Relaxed structures: F-43m AlP(110) on Pm-3m SrTiO3(100)

3 cells of AlP(110) on 4 of SrTiO3(100), with [001] along [011]; the film is strained by +1.0% and −4.8% in the plane and +0.7% along its normal. The learned potential PET-MAD placed the film on the substrate, for up to three pairs of terminations. DFT then relaxed up to 6 Å on each side of the interface, with the rest of the substrate held and the rest of the film rigid, and the same atoms of each slab alone.

The interface (30 Al, 60 O, 30 P, 20 Sr and 20 Ti atoms), relaxed in r2SCAN+rVV10:
160
Lattice="3.902 3.902 0 -7.804 7.804 0 0 0 51.2" pbc="T T F"
O 1.948 1.948 6.813
O -1.954 5.85 6.813
O 1.948 5.85 6.813
O -1.954 9.752 6.813
Sr -3.898 3.904 7.021
Sr 0.004 3.904 7.021
Sr -7.8 7.806 7.021
Sr -3.898 7.806 7.021
Ti -1.95 1.952 8.713
Ti 1.952 1.952 8.713
Ti -5.852 5.854 8.713
Ti -1.95 5.854 8.713
O -0.001 1.949 8.759
O -1.952 3.9 8.758
O 1.95 3.9 8.758
O -3.903 5.851 8.759
O -0.001 5.851 8.759
O -5.854 7.802 8.758
O -1.952 7.802 8.758
O -3.903 9.753 8.759
O 1.95 1.949 10.724
O -1.952 5.851 10.724
O 1.95 5.851 10.724
O -1.952 9.753 10.724
Sr 0.002 0.001 10.767
Sr -3.9 3.903 10.767
Sr 0.002 3.903 10.767
Sr -3.9 7.805 10.767
Ti -1.951 1.951 12.659
O 0 1.951 12.659
Ti 1.951 1.951 12.659
O -1.951 3.902 12.659
O 1.951 3.902 12.659
Ti -5.853 5.853 12.659
O -3.902 5.853 12.659
Ti -1.951 5.853 12.659
O 0 5.853 12.659
O -5.853 7.804 12.659
O -1.951 7.804 12.659
O -3.902 9.755 12.659
Sr 0 0 14.61
O -1.951 1.951 14.61
O 1.951 1.951 14.61
Sr -3.902 3.902 14.61
Sr 0 3.902 14.61
O -5.853 5.853 14.61
O -1.951 5.853 14.61
Sr -3.902 7.804 14.61
Ti -1.951 1.951 16.561
O 0 1.951 16.561
Ti 1.951 1.951 16.561
O -1.951 3.902 16.561
O 1.951 3.902 16.561
Ti -5.853 5.853 16.561
O -3.902 5.853 16.561
Ti -1.951 5.853 16.561
O 0 5.853 16.561
O -5.853 7.804 16.561
O -1.951 7.804 16.561
O -3.902 9.755 16.561
Sr 0 0 18.512
O -1.951 1.951 18.512
O 1.951 1.951 18.512
Sr -3.902 3.902 18.512
Sr 0 3.902 18.512
O -5.853 5.853 18.512
O -1.951 5.853 18.512
Sr -3.902 7.804 18.512
O 0.035 1.945 20.342
O -3.917 5.843 20.312
O -1.937 3.906 20.426
Ti -1.983 5.857 20.435
O -5.84 7.811 20.422
Ti 1.921 1.946 20.454
Ti -1.929 1.956 20.49
O 1.968 3.869 20.479
Ti -5.84 5.876 20.471
O -1.958 7.816 20.499
O -0.004 5.855 20.563
O -3.894 9.76 20.585
O -1.641 1.924 22.332
Sr 0.053 3.856 22.324
Sr -3.904 3.955 22.276
O -2.322 5.817 22.361
Sr -7.792 7.801 22.412
Sr -3.963 7.846 22.391
O -5.632 6.025 22.471
O 1.74 1.814 22.571
O 0.051 5.885 23.755
O -1.855 7.771 23.942
O -1.775 3.859 24.047
O 1.975 3.988 24.115
Ti -1.793 5.912 24.147
O -3.923 9.679 24.087
Ti -2.106 2.123 24.317
Ti -2.173 9.603 24.385
Ti 1.963 2.273 24.511
O -5.701 7.473 25.004
O 0.171 2.036 25.105
O -3.121 5.667 25.325
Al -3.434 4.675 26.75
P 1.024 6.251 26.658
Al -0.561 1.733 26.757
P 3.273 3.315 26.752
Al -6.08 7.141 26.765
P -1.837 8.745 26.767
Al -0.015 5.201 28.555
P 0.225 2.875 28.654
P -2.335 5.507 28.653
Al -2.743 7.793 28.675
P -5.05 8.069 28.671
Al 2.518 2.567 28.78
Al -0.746 1.957 30.606
Al -3.308 4.531 30.588
P 0.847 6.112 30.576
Al -5.936 7.109 30.625
P -1.733 8.71 30.608
P 3.477 3.552 30.663
Al 2.52 2.579 32.558
P 0.213 2.872 32.557
Al -0.081 5.18 32.558
P -2.389 5.474 32.557
Al -2.683 7.782 32.558
P -4.99 8.075 32.557
Al -0.732 1.929 34.502
P 3.464 3.523 34.501
Al -3.333 4.53 34.502
P 0.863 6.124 34.501
Al -5.934 7.131 34.502
P -1.738 8.725 34.501
Al 2.52 2.579 36.446
P 0.213 2.872 36.446
Al -0.081 5.18 36.446
P -2.389 5.474 36.446
Al -2.683 7.782 36.446
P -4.99 8.075 36.446
Al -0.732 1.929 38.391
P 3.464 3.523 38.39
Al -3.333 4.53 38.391
P 0.863 6.124 38.39
Al -5.934 7.131 38.391
P -1.738 8.725 38.39
Al 2.509 2.566 40.308
Al -0.092 5.168 40.308
Al -2.693 7.769 40.308
P 0.195 2.854 40.352
P -2.406 5.455 40.352
P -5.008 8.057 40.352
P 3.465 3.522 42.25
P 0.864 6.123 42.25
P -1.737 8.724 42.25
Al -0.726 1.931 42.361
Al -3.327 4.533 42.361
Al -5.928 7.134 42.361
Al 2.223 2.285 43.764
Al -0.379 4.886 43.764
Al -2.98 7.487 43.764
P 0.098 2.761 44.41
P -2.503 5.362 44.41
P -5.105 7.963 44.41

The strained slab of F-43m AlP(110) alone (30 Al and 30 P atoms), relaxed in r2SCAN+rVV10:
60
Lattice="3.902 3.902 0 -7.804 7.804 0 0 0 32" pbc="T T F"
P 3.377 3.427 7.046
P 0.776 6.029 7.046
P -1.825 8.63 7.046
Al -0.993 1.658 7.69
Al -3.595 4.259 7.69
Al -6.196 6.861 7.69
Al 2.555 2.604 9.098
Al -0.046 5.206 9.098
Al -2.647 7.807 9.098
P 0.242 2.893 9.215
P -2.359 5.494 9.215
P -4.96 8.095 9.215
P 3.469 3.518 11.113
P 0.868 6.12 11.113
P -1.733 8.721 11.113
Al -0.716 1.934 11.16
Al -3.317 4.536 11.16
Al -5.918 7.138 11.16
Al 2.545 2.595 13.085
P 0.238 2.888 13.084
Al -0.056 5.196 13.085
P -2.364 5.489 13.084
Al -2.658 7.797 13.085
P -4.965 8.091 13.084
Al -0.707 1.944 15.029
P 3.489 3.538 15.029
Al -3.308 4.546 15.029
P 0.888 6.139 15.029
Al -5.909 7.147 15.029
P -1.713 8.741 15.029
Al 2.545 2.595 16.974
P 0.238 2.888 16.973
Al -0.056 5.196 16.974
P -2.364 5.489 16.973
Al -2.658 7.797 16.974
P -4.965 8.091 16.973
Al -0.707 1.944 18.918
P 3.489 3.538 18.917
Al -3.308 4.546 18.918
P 0.888 6.139 18.917
Al -5.909 7.147 18.918
P -1.713 8.741 18.917
Al 2.534 2.582 20.835
Al -0.067 5.183 20.835
Al -2.668 7.785 20.835
P 0.22 2.869 20.879
P -2.381 5.471 20.879
P -4.982 8.072 20.879
P 3.49 3.537 22.777
P 0.889 6.138 22.777
P -1.712 8.74 22.777
Al -0.7 1.947 22.888
Al -3.302 4.548 22.888
Al -5.903 7.149 22.888
Al 2.248 2.3 24.291
Al -0.354 4.902 24.291
Al -2.955 7.503 24.291
P 0.123 2.776 24.937
P -2.478 5.378 24.937
P -5.079 7.979 24.937

The interface (30 Al, 60 O, 30 P, 20 Sr and 20 Ti atoms), relaxed in r2SCAN+rVV10:
160
Lattice="3.902 3.902 0 -7.804 7.804 0 0 0 51.2" pbc="T T F"
O 0.046 1.979 6.621
O -1.913 3.936 6.615
O 1.989 3.936 6.615
O -3.856 5.881 6.621
O 0.046 5.881 6.621
O -5.815 7.838 6.615
O -1.913 7.838 6.615
O -3.856 9.783 6.621
Ti 1.89 1.905 6.709
Ti -2.012 5.807 6.709
Ti 1.89 5.807 6.709
Ti -2.012 9.709 6.709
Sr -0.035 3.886 8.449
Sr 3.867 3.886 8.449
Sr -3.937 7.788 8.449
Sr -0.035 7.788 8.449
O -1.932 1.957 8.549
O -5.834 5.859 8.549
O -1.932 5.859 8.549
O -5.834 9.761 8.549
Ti 1.908 1.948 10.517
O 0.022 1.952 10.5
O -1.923 3.902 10.5
O 1.979 3.902 10.5
Ti -1.994 5.85 10.517
Ti 1.908 5.85 10.517
O -3.88 5.854 10.5
O 0.022 5.854 10.5
O -5.825 7.804 10.5
O -1.923 7.804 10.5
O -3.88 9.755 10.5
Ti -1.994 9.752 10.517
Sr 0 0 12.439
O -1.951 1.951 12.439
O 1.951 1.951 12.439
Sr -3.902 3.902 12.439
Sr 0 3.902 12.439
O -5.853 5.853 12.439
O -1.951 5.853 12.439
Sr -3.902 7.804 12.439
Ti -1.951 1.951 14.39
O 0 1.951 14.39
Ti 1.951 1.951 14.39
O -1.951 3.902 14.39
O 1.951 3.902 14.39
Ti -5.853 5.853 14.39
O -3.902 5.853 14.39
Ti -1.951 5.853 14.39
O 0 5.853 14.39
O -5.853 7.804 14.39
O -1.951 7.804 14.39
O -3.902 9.755 14.39
Sr 0 0 16.341
O -1.951 1.951 16.341
O 1.951 1.951 16.341
Sr -3.902 3.902 16.341
Sr 0 3.902 16.341
O -5.853 5.853 16.341
O -1.951 5.853 16.341
Sr -3.902 7.804 16.341
Ti -1.951 1.951 18.292
O 0 1.951 18.292
Ti 1.951 1.951 18.292
O -1.951 3.902 18.292
O 1.951 3.902 18.292
Ti -5.853 5.853 18.292
O -3.902 5.853 18.292
Ti -1.951 5.853 18.292
O 0 5.853 18.292
O -5.853 7.804 18.292
O -1.951 7.804 18.292
O -3.902 9.755 18.292
O 1.915 2.051 20.227
Sr -0.003 3.904 20.213
Sr -3.961 3.964 20.21
O -1.85 5.807 20.245
Sr -7.741 7.751 20.207
Sr -3.882 7.811 20.224
O -1.982 9.719 20.191
O 1.888 5.838 20.29
O -5.845 7.814 22.035
Ti -1.939 1.968 22.096
O -3.897 5.84 22.052
O -0.041 1.968 22.245
Ti -5.825 5.893 22.233
O -1.933 7.809 22.203
O -3.897 9.782 22.18
O -1.931 3.857 22.332
Ti -1.957 5.874 22.318
Ti -5.824 9.755 22.272
O 1.956 3.962 22.412
O 0.058 5.863 22.475
Sr -3.93 3.983 24.034
Sr -7.753 7.849 24.034
Sr -3.903 7.831 24.032
O -2.209 5.879 24.111
O -5.758 5.977 24.079
O -5.861 9.542 24.072
Sr 0.041 3.863 24.171
O -1.439 2.13 25.004
Al 2.094 5.694 26.674
P 2.365 3.363 26.809
P -0.235 5.97 26.784
P -2.847 8.543 26.929
Al -3.362 10.679 27.529
Al -0.725 8.026 27.565
P -0.84 2.756 28.721
Al 1.472 2.572 28.82
Al -1.022 5.066 28.808
Al -3.725 7.675 28.922
P -3.348 5.387 28.989
P -6.012 8.049 28.977
Al -1.716 1.886 30.774
P 2.416 3.456 30.826
P -0.147 6.015 30.819
Al -4.348 4.42 30.896
Al -6.982 7.057 30.89
P -2.757 8.647 30.855
Al 1.507 2.507 32.794
P -0.801 2.8 32.794
Al -1.095 5.108 32.794
P -3.402 5.402 32.794
Al -3.696 7.71 32.794
P -6.003 8.003 32.794
Al -1.745 1.857 34.739
P 2.451 3.451 34.738
Al -4.346 4.458 34.739
P -0.15 6.052 34.738
Al -6.948 7.059 34.739
P -2.752 8.653 34.738
Al 1.507 2.507 36.683
P -0.801 2.8 36.682
Al -1.095 5.108 36.683
P -3.402 5.402 36.682
Al -3.696 7.71 36.683
P -6.003 8.003 36.682
Al -1.745 1.857 38.627
P 2.451 3.451 38.627
Al -4.346 4.458 38.627
P -0.15 6.052 38.627
Al -6.948 7.059 38.627
P -2.752 8.653 38.627
Al 1.496 2.494 40.544
Al -1.105 5.096 40.544
Al -3.707 7.697 40.544
P -0.818 2.782 40.589
P -3.42 5.383 40.589
P -6.021 7.984 40.589
P 2.452 3.45 42.486
P -0.149 6.051 42.486
P -2.751 8.652 42.486
Al -1.739 1.859 42.598
Al -4.34 4.461 42.598
Al -6.941 7.062 42.598
Al 1.209 2.213 44
Al -1.392 4.814 44
Al -3.993 7.415 44
P -0.915 2.689 44.646
P -3.517 5.29 44.646
P -6.118 7.891 44.646
